Relaxed surfaces of CuIr2S4 (Fd-3m)

Miller indices refer to the conventional cell with roughly a = 9.8 Å. A slab's termination, or an adsorbate's site, needn't be the most stable one. Unless it was free, the lattice is the bulk crystal's, which may come from another functional.

A (100) slab (12 Cu, 24 Ir and 48 S atoms), relaxed in r2SCAN+rVV10 with the first 30 atoms held:
84
Lattice="6.942 0 0 0 13.884 0 0 0 29.0462" pbc="T T F"
Cu 3.471 1.736 12.069
Cu 3.471 8.678 12.069
S 0 3.603 13.203
S 0 6.81 13.203
S 0 10.545 13.203
S 0 13.752 13.203
Ir 1.736 5.207 13.296
Ir 5.207 5.207 13.296
Ir 1.736 12.149 13.296
Ir 5.207 12.149 13.296
S 3.471 3.603 13.389
S 3.471 6.81 13.389
S 3.471 10.545 13.389
S 3.471 13.752 13.389
Cu 0 1.736 14.523
Cu 0 8.678 14.523
S 1.867 5.207 15.657
S 5.075 5.207 15.657
S 1.867 12.149 15.657
S 5.075 12.149 15.657
Ir 3.471 0 15.75
S 1.867 1.736 15.843
S 5.075 1.736 15.843
Ir 3.471 3.471 15.75
Ir 3.471 6.942 15.75
S 1.867 8.678 15.843
S 5.075 8.678 15.843
Ir 3.471 10.413 15.75
Cu 0 5.207 16.977
Cu 0 12.149 16.977
Cu 0 12.148 7.916
S 3.471 0.227 8.429
S 0 0.294 8.387
S 0 3.376 8.391
S 0 7.035 8.392
S 0 10.118 8.386
S 3.471 10.183 8.431
S 3.471 3.347 8.497
S 3.471 7.065 8.496
Ir 1.795 1.812 8.572
Ir 5.147 1.812 8.572
Ir 1.795 8.599 8.572
Ir 5.147 8.599 8.572
Cu 3.471 12.148 9.619
Cu 3.471 5.206 9.735
S 1.597 1.738 10.808
S 5.345 1.738 10.808
Ir 0 3.429 10.837
Ir 0 6.984 10.837
S 1.597 8.674 10.808
S 5.345 8.674 10.808
Ir 0 0.058 10.851
Ir 0 10.354 10.851
S 1.581 12.148 10.927
S 5.361 12.148 10.927
S 1.57 5.206 10.951
S 5.372 5.206 10.951
S 3.471 0.162 18.106
S 3.471 3.306 18.106
S 3.471 7.103 18.11
S 3.471 10.26 18.112
S 0 0.137 18.188
Ir 1.681 1.731 18.21
Ir 5.261 1.731 18.21
S 0 3.334 18.231
S 0 7.085 18.249
Ir 1.689 8.681 18.197
Ir 5.254 8.681 18.197
S 0 10.279 18.256
Cu 3.471 5.203 19.369
Cu 3.471 12.156 19.37
Ir 0 0.006 20.405
Ir 0 3.494 20.457
Ir 0 6.852 20.498
Ir 0 10.525 20.507
S 1.558 5.182 20.58
S 5.384 5.182 20.58
S 1.484 8.689 20.646
S 5.458 8.689 20.646
S 1.552 12.203 20.577
S 5.39 12.203 20.577
S 1.595 1.75 20.668
S 5.347 1.75 20.668
Cu 3.471 8.692 21.231

A (100) slab (6 Cu, 12 Ir and 24 S atoms), relaxed in r2SCAN+rVV10 with the first 14 atoms held:
42
Lattice="6.942 0 0 0 6.942 0 0 0 27.9121" pbc="T T F"
S 5.207 1.604 12.069
S 5.207 5.338 12.069
Ir 0 0 12.162
Ir 3.471 0 12.162
S 1.736 1.604 12.255
S 1.736 5.338 12.255
Cu 5.207 3.471 13.389
S 0.132 0 14.523
S 3.339 0 14.523
Ir 1.736 1.736 14.616
Ir 1.736 5.207 14.616
S 0.132 3.471 14.709
S 3.339 3.471 14.709
Cu 5.207 0 15.843
S 5.207 1.885 7.246
S 5.207 5.057 7.246
S 1.736 1.939 7.383
S 1.736 5.003 7.383
Ir 0.025 3.471 7.512
Ir 3.446 3.471 7.512
Cu 1.736 0 8.552
Ir 5.207 1.797 9.703
S 3.6 3.471 9.732
S 6.813 3.471 9.732
Ir 5.207 5.145 9.703
S 3.636 0 9.804
S 6.777 0 9.804
Cu 1.736 3.471 11.004
S 1.736 1.891 16.974
S 1.736 5.051 16.974
S 5.207 1.876 17.13
Ir 3.514 3.471 17.061
Ir 6.899 3.471 17.061
S 5.207 5.066 17.13
Cu 1.736 0 18.236
Ir 5.207 1.652 19.384
Ir 5.207 5.291 19.384
S 3.628 0 19.489
S 6.785 0 19.489
S 3.716 3.471 19.504
S 6.697 3.471 19.504
Cu 1.736 3.471 20.109

A (311) slab (8 Cu, 16 Ir and 32 S atoms), relaxed in r2SCAN+rVV10 with the first 22 atoms held:
56
Lattice="6.942 0 0 -3.471 11.512 0 0 0 26.1603" pbc="T T F"
Ir 1.736 2.616 10.944
Ir 0 8.372 10.944
Ir 3.471 8.372 10.944
Cu 5.207 0.523 11.314
S -1.736 9.863 11.544
S 1.736 9.783 11.712
S 0.132 4.147 11.768
S 3.339 4.147 11.768
Ir 1.736 5.756 12.424
S 1.736 1.729 13.136
S 0.132 7.366 13.08
S 3.339 7.366 13.08
S 5.207 1.649 13.305
Cu -1.736 10.989 13.534
Ir 0 3.14 13.904
Ir 3.471 3.14 13.904
Ir 1.736 8.896 13.904
Cu -1.736 6.803 14.274
S 1.736 4.63 14.504
S 5.207 4.551 14.672
S 0.132 10.426 14.729
S 3.339 10.426 14.729
S 3.656 6.372 7.078
S 1.755 0.705 7.343
S 5.239 0.708 7.282
Ir -0.041 2.078 8.103
Ir 3.559 2.057 8.126
Ir -1.904 7.758 8.061
Cu 1.744 10.167 8.057
S 5.221 3.582 8.601
Cu 2.22 5.694 8.555
S 1.779 3.521 8.695
S -0.176 9.347 8.755
S 3.666 9.395 8.831
Ir -1.725 11.049 9.494
S 0.15 1.113 10.125
S 3.34 1.109 10.146
S -1.734 6.963 10.168
S 1.735 6.887 10.357
Cu 5.203 4.665 10.585
Ir 5.223 0.498 15.386
S -0.187 2.162 16.068
S 3.67 2.174 16.083
S 1.686 8.022 16.139
S -1.799 7.895 16.203
Cu 1.837 5.792 16.4
Cu 1.745 1.348 16.785
Ir 3.493 9.449 16.777
Ir 5.234 3.874 16.865
Ir -0.118 9.394 16.898
S 1.704 10.823 17.473
S -1.819 10.839 17.625
S 0.146 4.986 17.657
S 3.56 5.223 17.735
Ir -1.463 6.466 17.936
S -0.471 8.19 18.867

A (110) slab (6 Cu, 12 Ir and 24 S atoms), relaxed in r2SCAN+rVV10 with the first 14 atoms held:
42
Lattice="6.942 0 0 0 9.8175 0 0 0 23.1291" pbc="T T F"
Ir 0 0 10.631
Ir 3.471 0 10.631
S 3.603 2.361 10.631
S 6.81 2.361 10.631
Cu 1.736 3.682 10.631
Cu 5.207 6.136 10.631
S 0.132 7.456 10.631
S 3.339 7.456 10.631
S 5.207 0.093 12.235
S 1.736 9.724 12.235
Ir 5.207 2.454 12.367
Ir 1.736 7.363 12.367
S 5.207 4.816 12.498
S 1.736 5.002 12.498
S 6.795 2.546 6.999
S 3.325 7.272 7.001
S 3.471 2.848 7.179
S 0 6.969 7.178
Ir 6.572 4.746 7.6
Ir 3.102 5.072 7.601
Cu 1.703 1.574 7.68
Cu 5.175 8.244 7.68
Ir 5.216 2.587 8.789
Ir 1.745 7.23 8.789
S 4.85 4.864 8.934
S 1.378 4.954 8.934
S 5.215 0.174 9.022
S 1.739 9.644 9.022
S 6.864 2.589 14.028
S 0.074 7.227 14.028
Cu 1.774 1.211 14.112
Ir 0 4.908 14.109
Ir 3.471 4.91 14.13
Cu 5.165 8.606 14.112
S 3.672 2.537 14.165
S 3.268 7.28 14.163
Ir 5.4 2.345 15.682
Ir 1.539 7.471 15.681
S 5.2 4.703 15.773
S 1.742 5.113 15.773
S 5.844 0.1 15.89
S 1.096 9.715 15.891

A (111) slab (8 Cu, 16 Ir and 32 S atoms), relaxed in r2SCAN+rVV10:
56
Lattice="6.942 0 0 0 12.0239 0 0 0 25.6563" pbc="T T F"
Ir 5.207 2.973 7.291
Cu 1.736 4.905 8.298
Cu 5.207 11.029 8.44
S 5.207 1.174 8.624
S 3.641 3.89 8.617
S 6.772 3.89 8.617
S 1.736 7.031 8.613
S 1.736 1.002 8.748
S 5.207 7.015 8.736
S 0.112 9.953 8.665
S 3.359 9.953 8.665
Ir 0.059 7.997 9.914
Ir 3.412 7.997 9.914
Ir 3.475 1.994 10.025
Ir 6.938 1.994 10.025
Ir 5.207 5.014 9.987
Ir 1.736 10.988 9.982
S 5.207 3.011 11.284
S 3.604 6.095 11.336
S 6.809 6.095 11.336
S 5.207 8.833 11.292
S 1.736 9.02 11.273
S 0.147 0.064 11.365
S 3.324 0.064 11.365
S 1.736 2.834 11.36
Cu 1.736 4.996 12.093
Cu 5.207 10.996 12.092
Ir 5.207 7.014 12.797
Ir 1.736 1.002 12.859
Cu 5.207 3.02 13.563
Cu 1.736 9.044 13.564
S 0.133 1.921 14.321
S 3.338 1.921 14.321
S 5.207 5.182 14.297
S 3.618 7.952 14.291
S 6.795 7.952 14.291
S 1.736 5.005 14.372
S 5.207 11.02 14.383
S 1.736 11.207 14.364
Ir 0.004 6.022 15.631
Ir 3.467 6.022 15.631
Ir 3.53 0.019 15.742
Ir 6.883 0.019 15.742
Ir 1.736 3.002 15.669
Ir 5.207 9.052 15.674
S 1.736 1.001 16.92
S 5.207 7.014 16.908
S 5.207 0.985 17.043
S 0.17 4.126 17.039
S 3.301 4.126 17.039
S 1.736 6.842 17.033
S 3.583 10.087 16.991
S 6.83 10.087 16.991
Cu 1.736 9.011 17.217
Cu 5.207 3.111 17.358
Ir 1.736 5.043 18.365
